Relaxed structures: Pna21 MgSiN2(100) on Pnna BiTaO4(110)

2 cells of MgSiN2(100) on 1 of BiTaO4(110), with [001] along [001]; the film is strained by +1.1% and −0.2% in the plane and −0.4% along its normal. The learned potential PET-MAD placed the film on the substrate, for up to three pairs of terminations. DFT then relaxed up to 6 Å on each side of the interface, with the rest of the substrate held and the rest of the film rigid, and the same atoms of each slab alone.

The interface (16 Bi, 28 Mg, 56 N, 64 O, 28 Si and 16 Ta atoms), relaxed in r2SCAN+rVV10:
208
Lattice="4.963 0 0 0 13.0361 0 0 0 53.76" pbc="T T F"
O 2.699 7.622 7.368
O 1.837 4.82 7.493
Ta 1.718 6.536 8.354
O 0.59 10.861 8.635
Bi 1.26 3.216 8.725
O 4.832 0.602 9.019
Bi 3.981 9.536 8.988
O 0.462 7.761 9.192
O 0.269 4.903 9.587
Ta 0.97 12.399 9.735
O 2.27 0.746 9.94
O 2.769 6.319 9.88
O 2.888 3.443 10.061
O 2.76 11.019 10.414
Ta 3.812 4.973 10.882
O 4.611 9.429 11.124
Bi 3.621 1.362 11.336
O 0.124 12.275 11.389
Bi 1.114 7.976 11.508
O 4.537 6.524 11.868
O 4.842 3.748 11.996
Ta 3.657 10.896 12.174
O 2.443 4.932 12.403
O 2 2.073 12.736
O 2.884 12.613 12.685
O 2.445 9.701 13.014
Ta 1.241 3.767 13.342
O 0.035 10.879 13.594
O 0.438 8.123 13.699
Bi 1.36 0.178 14.031
Bi 3.842 6.696 14.031
O 0.438 5.269 14.363
O 0.035 2.512 14.468
Ta 1.241 9.624 14.721
O 2.446 3.675 15.025
O 2.043 11.361 15.251
O 2.92 0.813 15.352
O 2.517 8.499 15.577
Ta 3.722 2.55 15.882
O 4.928 9.662 16.134
O 4.525 6.905 16.239
Bi 1.121 5.478 16.571
Bi 3.603 11.996 16.571
O 4.525 4.051 16.904
O 4.928 1.295 17.008
Ta 3.722 8.407 17.261
O 2.517 2.458 17.566
O 2.92 10.144 17.791
O 2.043 12.631 17.892
O 2.446 7.281 18.117
Ta 1.241 1.332 18.422
O 0.035 8.444 18.675
O 0.438 5.688 18.779
Bi 3.842 4.261 19.112
Bi 1.36 10.779 19.112
O 0.438 2.834 19.444
O 0.035 0.077 19.548
Ta 1.241 7.189 19.801
O 2.446 1.24 20.106
O 2.043 8.927 20.331
O 2.92 11.414 20.432
O 2.517 6.064 20.658
Ta 3.722 0.115 20.962
O 4.928 7.227 21.215
O 4.525 4.471 21.32
Bi 1.121 3.043 21.652
Bi 3.603 9.562 21.652
O 4.525 1.616 21.984
O 4.928 11.896 22.089
Ta 3.709 6.002 22.29
O 2.495 0.158 22.668
O 2.9 7.722 22.855
O 1.973 10.216 22.919
O 2.376 4.91 23.123
Ta 1.354 12.026 23.49
O 0.473 3.256 23.844
O 4.871 5.976 23.8
Bi 3.953 1.771 24.265
Bi 1.566 8.373 24.38
O 0.231 0.107 24.531
Ta 1.24 4.93 24.753
O 2.259 11.57 25.176
O 2.036 6.51 25.363
O 3.157 9.086 25.492
O 2.573 3.688 25.552
O 4.639 2.215 26.369
O 0.256 4.846 26.509
Ta 3.109 10.602 26.679
O 4.905 10.958 26.795
Ta 3.655 3.662 27.03
Bi 0.523 12.996 27.51
Bi 4.813 6.749 27.669
O 2.56 12.184 27.769
O 3.148 5.436 27.895
O 2.765 9.444 28.193
O 2.713 2.744 28.341
N 0.396 6.036 29.614
N 0.321 12.544 29.627
Mg 2.443 5.765 29.704
Si 2.362 9.081 29.781
Mg 2.507 12.311 29.752
N 0.606 2.363 29.948
Si 2.297 2.518 29.935
N 0.677 8.858 29.879
N 3.162 7.63 30.317
N 3.095 1.103 30.476
Si 4.893 7.479 30.544
Mg 4.938 10.68 30.502
Si 4.829 0.941 30.552
Mg 4.902 4.188 30.56
N 2.802 3.981 30.745
N 2.833 10.486 30.715
N 0.31 0.728 32.244
N 0.317 7.259 32.231
Mg 2.439 7.466 32.311
Mg 2.411 0.919 32.402
Si 2.353 4.197 32.426
Si 2.364 10.694 32.402
N 0.624 4.399 32.521
N 0.634 10.901 32.496
N 3.108 5.636 33.026
N 3.114 12.118 33.038
Si 4.842 12.326 33.142
Mg 4.903 2.553 33.207
Si 4.837 5.826 33.15
Mg 4.911 9.08 33.213
N 2.798 9.268 33.337
N 2.795 2.771 33.35
N 0.319 6.018 34.836
N 0.319 12.536 34.836
Si 2.356 2.557 35.034
Mg 2.425 5.796 34.97
Si 2.356 9.075 35.034
Mg 2.425 12.314 34.97
N 0.628 2.357 35.151
N 0.628 8.875 35.151
N 3.109 1.121 35.65
N 3.109 7.639 35.65
Si 4.838 0.921 35.768
Mg 4.905 4.199 35.831
Si 4.838 7.439 35.768
Mg 4.905 10.717 35.831
N 2.801 3.977 35.966
N 2.801 10.495 35.966
N 0.319 0.72 37.456
N 0.319 7.238 37.456
Mg 2.424 0.941 37.591
Mg 2.424 7.459 37.591
Si 2.357 4.18 37.654
Si 2.357 10.699 37.654
N 0.628 4.381 37.771
N 0.628 10.899 37.771
N 3.11 5.616 38.269
N 3.11 12.134 38.269
Si 4.838 5.816 38.387
Si 4.838 12.335 38.387
Mg 4.907 2.538 38.45
Mg 4.907 9.056 38.45
N 2.8 2.76 38.585
N 2.8 9.278 38.585
N 0.319 6.018 40.076
N 0.319 12.536 40.076
Mg 2.425 5.796 40.21
Mg 2.425 12.314 40.21
Si 2.356 2.557 40.273
Si 2.356 9.075 40.273
N 0.628 2.357 40.391
N 0.628 8.875 40.391
N 3.109 1.121 40.89
N 3.109 7.639 40.89
Si 4.838 0.921 41.008
Si 4.838 7.439 41.008
Mg 4.905 4.199 41.07
Mg 4.905 10.717 41.07
N 2.801 3.977 41.205
N 2.801 10.495 41.205
N 0.315 0.716 42.708
N 0.315 7.234 42.708
Mg 2.425 0.928 42.841
Mg 2.425 7.447 42.841
Si 2.372 4.17 42.896
Si 2.372 10.688 42.896
N 0.641 4.388 42.995
N 0.641 10.906 42.995
N 3.113 5.611 43.506
N 3.113 12.129 43.506
Mg 4.908 2.583 43.614
Si 4.827 5.791 43.601
Mg 4.908 9.101 43.614
Si 4.827 12.31 43.601
N 2.782 2.734 43.795
N 2.782 9.252 43.795
N 0.332 5.988 45.333
N 0.332 12.506 45.333
Mg 2.423 5.763 45.531
Mg 2.423 12.281 45.531
N 0.645 2.372 45.623
Si 2.403 2.638 45.559
N 0.645 8.89 45.623
Si 2.403 9.156 45.559
Si 4.73 0.979 45.851
Si 4.73 7.497 45.851
N 3.11 1.112 46.054
N 3.11 7.63 46.054
N 2.809 4.022 46.403
Mg 4.828 4.147 46.351
N 2.809 10.54 46.403
Mg 4.828 10.665 46.351

The slab of Pnna BiTaO4(110) alone (16 Bi, 64 O and 16 Ta atoms), relaxed in r2SCAN+rVV10:
96
Lattice="4.963 0 0 0 13.0361 0 0 0 34.56" pbc="T T F"
O 2.699 7.622 6.832
O 1.837 4.82 6.957
Ta 1.718 6.536 7.817
O 0.59 10.861 8.099
Bi 1.26 3.216 8.189
O 4.832 0.602 8.483
Bi 3.981 9.536 8.452
O 0.462 7.761 8.655
O 0.269 4.903 9.051
Ta 0.97 12.399 9.199
O 2.769 6.319 9.344
O 2.27 0.746 9.404
O 2.888 3.443 9.524
O 2.76 11.019 9.878
Ta 3.812 4.973 10.345
O 4.611 9.429 10.588
Bi 3.621 1.362 10.8
O 0.124 12.275 10.853
Bi 1.114 7.976 10.972
O 4.537 6.524 11.332
O 4.842 3.748 11.46
Ta 3.657 10.896 11.638
O 2.443 4.932 11.867
O 2.884 12.613 12.149
O 2 2.073 12.2
O 2.445 9.701 12.478
Ta 1.241 3.767 12.805
O 0.035 10.879 13.058
O 0.438 8.123 13.163
Bi 1.36 0.178 13.495
Bi 3.842 6.696 13.495
O 0.438 5.269 13.827
O 0.035 2.512 13.932
Ta 1.241 9.624 14.184
O 2.446 3.675 14.489
O 2.043 11.361 14.715
O 2.92 0.813 14.816
O 2.517 8.499 15.041
Ta 3.722 2.55 15.346
O 4.928 9.662 15.598
O 4.525 6.905 15.703
Bi 1.121 5.478 16.035
Bi 3.603 11.996 16.035
O 4.525 4.051 16.368
O 4.928 1.295 16.472
Ta 3.722 8.407 16.725
O 2.517 2.458 17.03
O 2.92 10.144 17.255
O 2.043 12.631 17.356
O 2.446 7.281 17.581
Ta 1.241 1.332 17.886
O 0.035 8.444 18.139
O 0.438 5.688 18.243
Bi 3.842 4.261 18.576
Bi 1.36 10.779 18.576
O 0.438 2.834 18.908
O 0.035 0.077 19.012
Ta 1.241 7.189 19.265
O 2.446 1.24 19.57
O 2.043 8.927 19.795
O 2.92 11.414 19.896
O 2.517 6.064 20.121
Ta 3.722 0.115 20.426
O 4.928 7.227 20.679
O 4.525 4.471 20.784
Bi 1.121 3.043 21.116
Bi 3.603 9.562 21.116
O 4.525 1.616 21.448
O 4.928 11.896 21.553
Ta 3.664 6.079 21.794
O 2.478 0.102 22.108
O 3 7.74 22.346
O 2.191 10.273 22.534
O 2.449 4.888 22.741
Ta 1.289 11.894 22.929
O 0.056 6.049 23.199
O 0.38 3.237 23.318
Bi 3.848 1.728 23.611
O 4.9 10.54 23.854
O 0.384 0.283 24.087
Bi 1.1 8.423 24.1
Ta 1.109 4.827 24.239
O 2.446 11.918 24.66
O 2.251 3.451 25.167
O 2.033 6.353 25.173
Ta 3.638 10.435 25.305
O 4.381 8.513 25.435
O 4.697 4.859 25.616
O 2.038 9.479 25.673
O 4.464 1.836 26.036
Bi 0.879 0.117 26.244
Bi 3.642 6.447 26.549
O 4.353 11.481 26.642
Ta 3.125 3.05 26.75
O 1.995 1.858 27.498
O 3.097 4.62 27.744

The strained slab of Pna21 MgSiN2(100) alone (28 Mg, 56 N and 28 Si atoms), relaxed in r2SCAN+rVV10:
112
Lattice="4.963 0 0 0 13.0361 0 0 0 30.24" pbc="T T F"
N 0.342 6.035 6.737
N 0.342 12.553 6.737
Mg 2.36 5.905 6.777
Mg 2.36 12.423 6.777
N 0.634 2.428 7.095
N 0.634 8.946 7.095
Si 2.254 2.559 7.292
Si 2.254 9.077 7.292
N 3.133 1.165 7.512
N 3.133 7.683 7.512
Si 4.891 0.901 7.579
Mg 4.913 4.293 7.604
Si 4.891 7.419 7.579
Mg 4.913 10.811 7.604
N 2.826 4.067 7.807
N 2.826 10.585 7.807
N 0.305 0.806 9.343
N 0.305 7.324 9.343
Mg 2.424 0.951 9.514
Si 2.351 4.265 9.535
Mg 2.424 7.469 9.514
Si 2.351 10.783 9.535
N 0.635 4.449 9.628
N 0.635 10.967 9.628
N 3.124 5.669 10.145
N 3.124 12.187 10.145
Si 4.856 5.888 10.24
Si 4.856 12.406 10.24
Mg 4.913 2.613 10.293
Mg 4.913 9.131 10.293
N 2.799 2.821 10.43
N 2.799 9.339 10.43
N 0.325 6.08 11.935
N 0.325 12.598 11.935
Si 2.362 2.619 12.133
Mg 2.43 5.858 12.07
Si 2.362 9.137 12.133
Mg 2.43 12.376 12.07
N 0.633 2.419 12.251
N 0.633 8.937 12.251
N 3.115 1.183 12.749
N 3.115 7.701 12.749
Si 4.844 0.983 12.867
Mg 4.91 4.261 12.93
Si 4.844 7.501 12.867
Mg 4.91 10.78 12.93
N 2.806 4.039 13.065
N 2.806 10.557 13.065
N 0.325 0.782 14.556
N 0.325 7.3 14.556
Mg 2.43 1.003 14.69
Mg 2.43 7.521 14.69
Si 2.363 4.243 14.753
Si 2.363 10.761 14.753
N 0.634 4.443 14.87
N 0.634 10.961 14.87
N 3.116 5.678 15.369
N 3.116 12.196 15.369
Mg 4.912 2.6 15.55
Si 4.844 5.878 15.487
Mg 4.912 9.118 15.55
Si 4.844 12.397 15.487
N 2.806 2.822 15.685
N 2.806 9.34 15.685
N 0.325 6.08 17.175
N 0.325 12.598 17.175
Mg 2.43 5.858 17.309
Mg 2.43 12.376 17.309
Si 2.362 2.619 17.373
Si 2.362 9.137 17.373
N 0.633 2.419 17.49
N 0.633 8.937 17.49
N 3.115 1.183 17.989
N 3.115 7.701 17.989
Si 4.844 0.983 18.107
Si 4.844 7.501 18.107
Mg 4.91 4.261 18.169
Mg 4.91 10.78 18.169
N 2.806 4.039 18.305
N 2.806 10.557 18.305
N 0.321 0.778 19.807
N 0.321 7.296 19.807
Mg 2.43 0.991 19.941
Mg 2.43 7.509 19.941
Si 2.378 4.232 19.995
Si 2.378 10.75 19.995
N 0.646 4.45 20.094
N 0.646 10.968 20.094
N 3.119 5.673 20.606
N 3.119 12.191 20.606
Mg 4.914 2.645 20.714
Si 4.832 5.854 20.701
Mg 4.914 9.163 20.714
Si 4.832 12.372 20.701
N 2.788 2.796 20.894
N 2.788 9.314 20.894
N 0.338 6.05 22.433
N 0.338 12.568 22.433
Mg 2.429 5.825 22.631
Mg 2.429 12.343 22.631
N 0.651 2.434 22.722
Si 2.409 2.7 22.658
N 0.651 8.952 22.722
Si 2.409 9.219 22.658
Si 4.736 1.041 22.95
Si 4.736 7.559 22.95
N 3.115 1.174 23.153
N 3.115 7.692 23.153
N 2.815 4.084 23.502
Mg 4.833 4.209 23.451
N 2.815 10.602 23.502
Mg 4.833 10.727 23.451

The interface (16 Bi, 28 Mg, 56 N, 64 O, 28 Si and 16 Ta atoms), relaxed in r2SCAN+rVV10:
208
Lattice="4.963 0 0 0 13.0361 0 0 0 53.76" pbc="T T F"
O 0.334 6.961 7.007
O 2.072 4.625 7.703
O 2.77 7.679 7.846
Bi 4.545 8.728 7.874
Ta 1.546 6.361 8.329
O 0.625 11.393 8.482
Bi 1.244 3.184 8.945
O 0.175 4.949 9.527
O 0.463 7.678 9.469
O 2.142 0.594 9.958
Ta 1.276 11.922 10.047
O 2.547 6.124 10.075
O 2.867 3.329 10.257
O 2.461 10.623 10.65
Ta 3.781 5.035 10.974
O 4.802 12.246 11.234
O 4.729 9.516 11.298
Bi 3.473 1.336 11.478
Bi 1.174 8.025 11.561
O 4.954 3.727 12.02
O 4.562 6.509 11.952
Ta 3.732 10.768 12.289
O 2.549 4.847 12.578
O 2.762 12.544 12.684
O 1.992 2.017 12.885
O 2.492 9.656 13.195
Ta 1.241 3.767 13.457
O 0.035 10.879 13.71
O 0.438 8.123 13.814
Bi 1.36 0.178 14.146
Bi 3.842 6.696 14.146
O 0.438 5.269 14.479
O 0.035 2.512 14.583
Ta 1.241 9.624 14.836
O 2.446 3.675 15.141
O 2.043 11.361 15.366
O 2.92 0.813 15.467
O 2.517 8.499 15.692
Ta 3.722 2.55 15.997
O 4.928 9.662 16.25
O 4.525 6.905 16.354
Bi 1.121 5.478 16.687
Bi 3.603 11.996 16.687
O 4.525 4.051 17.019
O 4.928 1.295 17.124
Ta 3.722 8.407 17.376
O 2.517 2.458 17.681
O 2.92 10.144 17.906
O 2.043 12.631 18.007
O 2.446 7.281 18.233
Ta 1.241 1.332 18.538
O 0.035 8.444 18.79
O 0.438 5.688 18.895
Bi 3.842 4.261 19.227
Bi 1.36 10.779 19.227
O 0.438 2.834 19.559
O 0.035 0.077 19.664
Ta 1.241 7.189 19.916
O 2.446 1.24 20.221
O 2.043 8.927 20.447
O 2.92 11.414 20.548
O 2.517 6.064 20.773
Ta 3.722 0.115 21.078
O 4.928 7.227 21.33
O 4.525 4.471 21.435
Bi 1.121 3.043 21.767
Bi 3.603 9.562 21.767
O 4.525 1.616 22.1
O 4.928 11.896 22.204
Ta 3.768 6.018 22.434
O 2.422 0.106 22.761
O 3 7.76 23.092
O 2.237 10.32 23.25
O 2.569 4.779 23.29
Ta 1.216 11.964 23.625
O 0.156 5.976 23.736
O 0.609 3.112 23.981
Bi 3.888 1.811 24.362
Bi 1.714 8.476 24.715
O 4.838 12.947 24.745
O 0.226 10.525 24.806
Ta 1.358 4.87 24.853
O 2.321 12.307 25.349
O 2.137 6.424 25.595
Ta 3.813 11.349 25.876
O 2.49 3.643 25.968
O 2.975 9.666 26.065
O 4.914 4.761 26.157
O 4.577 1.907 26.579
Ta 3.851 3.552 27.309
O 4.15 12.036 27.636
Bi 0.947 0.614 28.012
Bi 1.102 5.897 28.071
O 3.08 5.158 28.332
O 0.464 3.877 28.457
O 3.075 2.313 28.695
Mg 3.763 11.903 29.723
N 0.906 12.092 29.863
N 0.46 1.705 30.076
Si 3.701 2.03 30.189
Mg 3.708 5.344 30.178
N 0.81 5.678 30.231
N 0.567 8.505 30.394
Mg 1.183 3.674 30.514
Si 3.903 8.625 30.599
N 3.009 0.581 30.773
Mg 1.256 10.365 30.845
Si 1.284 0.375 30.899
N 3.027 7.242 30.867
Si 1.286 7.061 31.037
N 3.34 10.153 31.042
N 3.326 3.464 31.093
N 0.854 0.321 32.593
Mg 3.716 0.497 32.7
N 0.891 6.883 32.718
Si 3.791 3.722 32.761
N 0.55 3.95 32.83
Si 3.801 10.343 32.785
Mg 3.739 6.987 32.856
N 0.561 10.517 32.855
N 3.033 5.157 33.392
N 3.027 11.73 33.415
Si 1.301 5.36 33.501
Si 1.301 11.936 33.516
Mg 1.246 2.15 33.559
Mg 1.249 8.701 33.598
N 3.351 2.312 33.715
N 3.365 8.891 33.694
N 0.865 5.587 35.203
N 0.865 12.105 35.203
Mg 3.723 5.365 35.338
Mg 3.723 11.883 35.338
Si 3.791 2.126 35.401
Si 3.791 8.644 35.401
N 0.556 1.926 35.519
N 0.556 8.444 35.519
N 3.038 0.69 36.017
N 3.038 7.208 36.017
Si 1.309 0.49 36.135
Si 1.309 7.008 36.135
Mg 1.242 3.768 36.198
Mg 1.242 10.287 36.198
N 3.346 3.546 36.333
N 3.346 10.064 36.333
N 0.865 0.289 37.824
N 0.865 6.807 37.824
Mg 3.723 0.51 37.958
Si 3.79 3.749 38.021
Mg 3.723 7.028 37.958
Si 3.79 10.268 38.021
N 0.556 3.95 38.138
N 0.556 10.468 38.138
N 3.037 5.185 38.637
N 3.037 11.703 38.637
Mg 1.24 2.107 38.818
Si 1.309 5.385 38.755
Mg 1.24 8.625 38.818
Si 1.309 11.903 38.755
N 3.347 2.329 38.953
N 3.347 8.847 38.953
N 0.865 5.587 40.443
N 0.865 12.105 40.443
Si 3.791 2.126 40.641
Mg 3.723 5.365 40.577
Si 3.791 8.644 40.641
Mg 3.723 11.883 40.577
N 0.556 1.926 40.758
N 0.556 8.444 40.758
N 3.038 0.69 41.257
N 3.038 7.208 41.257
Si 1.309 0.49 41.375
Mg 1.242 3.768 41.437
Si 1.309 7.008 41.375
Mg 1.242 10.287 41.437
N 3.346 3.546 41.573
N 3.346 10.064 41.573
N 0.869 0.285 43.075
N 0.869 6.803 43.075
Mg 3.722 0.497 43.209
Mg 3.722 7.016 43.209
Si 3.775 3.739 43.264
Si 3.775 10.257 43.264
N 0.543 3.957 43.362
N 0.543 10.475 43.362
N 3.034 5.18 43.874
N 3.034 11.698 43.874
Mg 1.239 2.152 43.982
Si 1.32 5.361 43.969
Mg 1.239 8.67 43.982
Si 1.32 11.878 43.969
N 3.365 2.303 44.162
N 3.365 8.821 44.162
N 0.851 5.557 45.701
N 0.851 12.075 45.701
Si 3.744 2.207 45.926
Mg 3.724 5.332 45.898
Si 3.744 8.725 45.926
Mg 3.724 11.85 45.898
N 0.539 1.941 45.99
N 0.539 8.459 45.99
Si 1.417 0.548 46.218
Si 1.417 7.066 46.218
N 3.037 0.681 46.421
N 3.037 7.199 46.421
Mg 1.319 3.716 46.719
Mg 1.319 10.234 46.719
N 3.337 3.591 46.77
N 3.337 10.109 46.77

The slab of Pnna BiTaO4(110) alone (16 Bi, 64 O and 16 Ta atoms), relaxed in r2SCAN+rVV10:
96
Lattice="4.963 0 0 0 13.0361 0 0 0 35.84" pbc="T T F"
O 0.334 6.961 6.974
O 2.072 4.625 7.67
O 2.77 7.679 7.813
Bi 4.545 8.728 7.841
Ta 1.546 6.361 8.296
O 0.625 11.393 8.449
Bi 1.244 3.184 8.912
O 0.463 7.678 9.436
O 0.175 4.949 9.494
O 2.142 0.594 9.925
O 2.547 6.124 10.042
Ta 1.276 11.922 10.014
O 2.867 3.329 10.223
O 2.461 10.623 10.617
Ta 3.781 5.035 10.941
O 4.802 12.246 11.201
O 4.729 9.516 11.265
Bi 3.473 1.336 11.445
Bi 1.174 8.025 11.528
O 4.562 6.509 11.919
O 4.954 3.727 11.987
Ta 3.732 10.768 12.256
O 2.549 4.847 12.545
O 2.762 12.544 12.651
O 1.992 2.017 12.852
O 2.492 9.656 13.162
Ta 1.241 3.767 13.424
O 0.035 10.879 13.677
O 0.438 8.123 13.781
Bi 1.36 0.178 14.114
Bi 3.842 6.696 14.114
O 0.438 5.269 14.446
O 0.035 2.512 14.55
Ta 1.241 9.624 14.803
O 2.446 3.675 15.108
O 2.043 11.361 15.333
O 2.92 0.813 15.434
O 2.517 8.499 15.659
Ta 3.722 2.55 15.964
O 4.928 9.662 16.217
O 4.525 6.905 16.321
Bi 1.121 5.478 16.654
Bi 3.603 11.996 16.654
O 4.525 4.051 16.986
O 4.928 1.295 17.091
Ta 3.722 8.407 17.343
O 2.517 2.458 17.648
O 2.92 10.144 17.873
O 2.043 12.631 17.974
O 2.446 7.281 18.2
Ta 1.241 1.332 18.505
O 0.035 8.444 18.757
O 0.438 5.688 18.862
Bi 3.842 4.261 19.194
Bi 1.36 10.779 19.194
O 0.438 2.834 19.526
O 0.035 0.077 19.631
Ta 1.241 7.189 19.884
O 2.446 1.24 20.188
O 2.043 8.927 20.414
O 2.92 11.414 20.515
O 2.517 6.064 20.74
Ta 3.722 0.115 21.045
O 4.928 7.227 21.297
O 4.525 4.471 21.402
Bi 1.121 3.043 21.734
Bi 3.603 9.562 21.734
O 4.525 1.616 22.067
O 4.928 11.896 22.171
Ta 3.744 5.996 22.421
O 2.453 0.097 22.691
O 2.967 7.737 22.993
O 2.229 10.253 23.22
O 2.415 4.912 23.299
Ta 1.22 12.016 23.6
O 0.415 3.23 23.928
O 0.002 6.03 23.879
Bi 3.788 1.733 24.313
Bi 1.502 8.424 24.415
O 0.173 0.184 24.608
O 0.166 10.515 24.64
Ta 1.212 4.706 24.896
O 2.469 12.175 25.246
O 2.093 6.432 25.625
O 2.442 3.628 25.796
Ta 3.686 10.892 25.815
O 2.845 9.171 25.932
O 4.538 2.079 26.392
O 4.815 4.794 26.352
Bi 3.738 6.551 26.915
O 4.333 11.435 27.376
Ta 3.455 3.375 27.555
Bi 0.45 0.988 27.97
O 2.221 2.046 27.991
O 2.921 5.116 28.172
O 4.652 2.762 28.874
